Relaxed structures: In0.1875Al0.5625Ga0.25As/In0.625Al0.375As on In0.8125Al0.1875P(001)

Each layer is strained to the substrate's lattice, and an alloy is one quasirandom cell.

Bulk In0.1875Al0.5625Ga0.25As, strained in its (001) plane (9 Al, 16 As, 4 Ga and 3 In atoms), relaxed in r2SCAN+rVV10:
32
Lattice="8.2109 0 0 0 8.2109 0 0 0 11.3425" pbc="T T T"
Al 4.125 4.121 0.692
In 8.192 4.119 0.687
Al 4.117 8.196 0.687
Al 8.191 8.195 0.677
As 2.057 8.113 2.015
As 6.142 0.001 2.1
As 2.152 4.202 2.126
As 6.064 4.104 2.207
In 2.083 2.021 3.542
Al 2.082 6.191 3.54
Ga 6.125 6.189 3.548
Ga 6.121 2.023 3.551
As 0.002 6.256 4.88
As 8.115 1.958 4.963
As 4.103 6.174 4.989
As 4.196 2.045 5.071
Ga 4.128 4.122 6.414
In 8.199 4.125 6.4
Al 4.122 8.199 6.408
Al 8.192 8.195 6.396
As 2.062 0 7.772
As 6.147 8.192 7.797
As 2.148 4.105 7.882
As 6.072 4.113 7.907
Al 2.084 2.022 9.211
Ga 6.124 2.016 9.22
Al 2.089 6.189 9.21
Al 6.13 6.185 9.221
As 8.206 6.253 10.522
As 0.001 1.96 10.551
As 4.12 6.169 10.635
As 4.102 2.041 10.661

Bulk In0.625Al0.375As, strained in its (001) plane (In0.625Al0.375As), relaxed in r2SCAN+rVV10:
{"group": "Pm", "cell": {"a": 8.211, "b": 8.211, "c": 12.093, "beta": 90.0}, "sites": [["Al", "1a", 0.5045, 0, 0.5674], ["Al", "1b", 0.5036, 0.5, 0.058], ["Al", "1b", 0.5039, 0.5, 0.5669], ["Al", "1b", 0.9953, 0.5, 0.5666], ["Al", "2c", 0.7458, 0.2539, 0.8083], ["As", "1a", 0.25, 0, 0.1877], ["As", "1a", 0.2627, 0, 0.6821], ["As", "1a", 0.7359, 0, 0.6969], ["As", "1a", 0.7502, 0, 0.1916], ["As", "1b", 0.2495, 0.5, 0.6727], ["As", "1b", 0.2632, 0.5, 0.178], ["As", "1b", 0.7366, 0.5, 0.1818], ["As", "1b", 0.7493, 0.5, 0.6876], ["As", "2c", 0.5017, 0.25, 0.4546], ["As", "2c", 0.5123, 0.2633, 0.9351], ["As", "2c", 0.9882, 0.25, 0.9255], ["As", "2c", 0.999, 0.2634, 0.4451], ["In", "1a", 0.5035, 0, 0.0579], ["In", "1a", 0.9944, 0, 0.567], ["In", "1a", 0.9967, 0, 0.0579], ["In", "1b", 0.9967, 0.5, 0.058], ["In", "2c", 0.2544, 0.2546, 0.8084], ["In", "2c", 0.2549, 0.2545, 0.3167], ["In", "2c", 0.7457, 0.2546, 0.3172]]}

A superlattice of the two layers (20 Al, 48 As, 6 Ga and 22 In atoms), relaxed in r2SCAN:
96
Lattice="8.2109 0 0 0 8.2109 0 0 0 35.1537" pbc="T T T"
Al 4.114 8.192 0.72
Al 8.198 8.19 0.715
Al 4.12 4.124 0.771
In 8.199 4.122 0.766
As 2.06 8.103 2.051
As 6.142 8.209 2.128
As 2.153 4.206 2.195
As 6.064 4.105 2.265
In 2.083 2.008 3.576
Ga 6.12 2.015 3.584
Al 2.082 6.196 3.585
Ga 6.124 6.194 3.584
As 0 6.261 4.907
As 8.114 1.956 4.986
As 4.104 6.176 5.019
As 4.195 2.042 5.097
Ga 4.127 4.121 6.432
In 8.199 4.126 6.412
Al 4.122 8.199 6.423
Al 8.191 8.196 6.411
As 2.06 0 7.77
As 6.147 8.192 7.797
As 2.146 4.105 7.891
As 6.073 4.112 7.915
Al 2.081 2.015 9.202
Ga 6.124 2.009 9.212
Al 2.086 6.194 9.2
Al 6.13 6.19 9.212
As 0 1.948 10.531
As 8.204 6.264 10.504
As 4.1 2.029 10.638
As 4.117 6.181 10.611
Al 4.121 4.12 11.972
In 8.191 4.118 11.977
Al 4.115 8.196 12.017
Al 8.19 8.196 12.008
As 2.055 8.117 13.345
As 6.141 0.001 13.427
As 2.154 4.2 13.39
As 6.056 4.103 13.469
In 2.082 2.046 14.837
Ga 6.116 2.05 14.839
Al 2.08 6.162 14.821
Ga 6.119 6.16 14.832
As 0.002 6.156 16.136
As 8.108 2.051 16.236
As 4.093 6.093 16.253
As 4.197 2.122 16.353
Al 4.117 4.132 17.743
In 8.199 4.132 17.779
In 4.117 8.186 17.82
In 8.196 8.182 17.778
As 2.17 4.111 19.225
As 6.039 4.137 19.232
As 2.039 -0.001 19.371
As 6.169 8.193 19.383
In 2.093 2.099 20.898
In 6.124 2.105 20.855
In 2.094 6.117 20.905
In 6.123 6.116 20.905
As 8.191 2.17 22.42
As 8.202 6.046 22.439
As 4.134 2.056 22.535
As 4.122 6.159 22.555
Al 4.146 0.006 23.897
In 8.163 0.007 23.891
Al 4.142 4.103 23.891
Al 8.172 4.103 23.889
As 2.051 4.104 25.154
As 2.158 0.003 25.275
As 6.156 4.106 25.337
As 6.042 0.001 25.457
In 2.091 2.096 26.791
Al 6.128 2.091 26.785
In 2.092 6.116 26.791
Al 6.128 6.121 26.786
As 8.115 2.057 28.191
As 8.114 6.153 28.197
As 4.213 2.184 28.305
As 4.214 6.029 28.312
In 4.139 0.004 29.737
In 8.178 0.004 29.779
Al 4.143 4.102 29.818
In 8.181 4.101 29.793
As 2.15 4.102 31.246
As 2.074 0.003 31.298
As 6.065 4.088 31.314
As 6.138 0.015 31.365
In 2.096 2.061 32.883
In 6.125 2.061 32.941
In 2.097 6.149 32.873
In 6.126 6.148 32.885
As 8.21 6.238 34.41
As 0.019 1.971 34.456
As 4.12 6.142 34.528
As 4.094 2.068 34.574
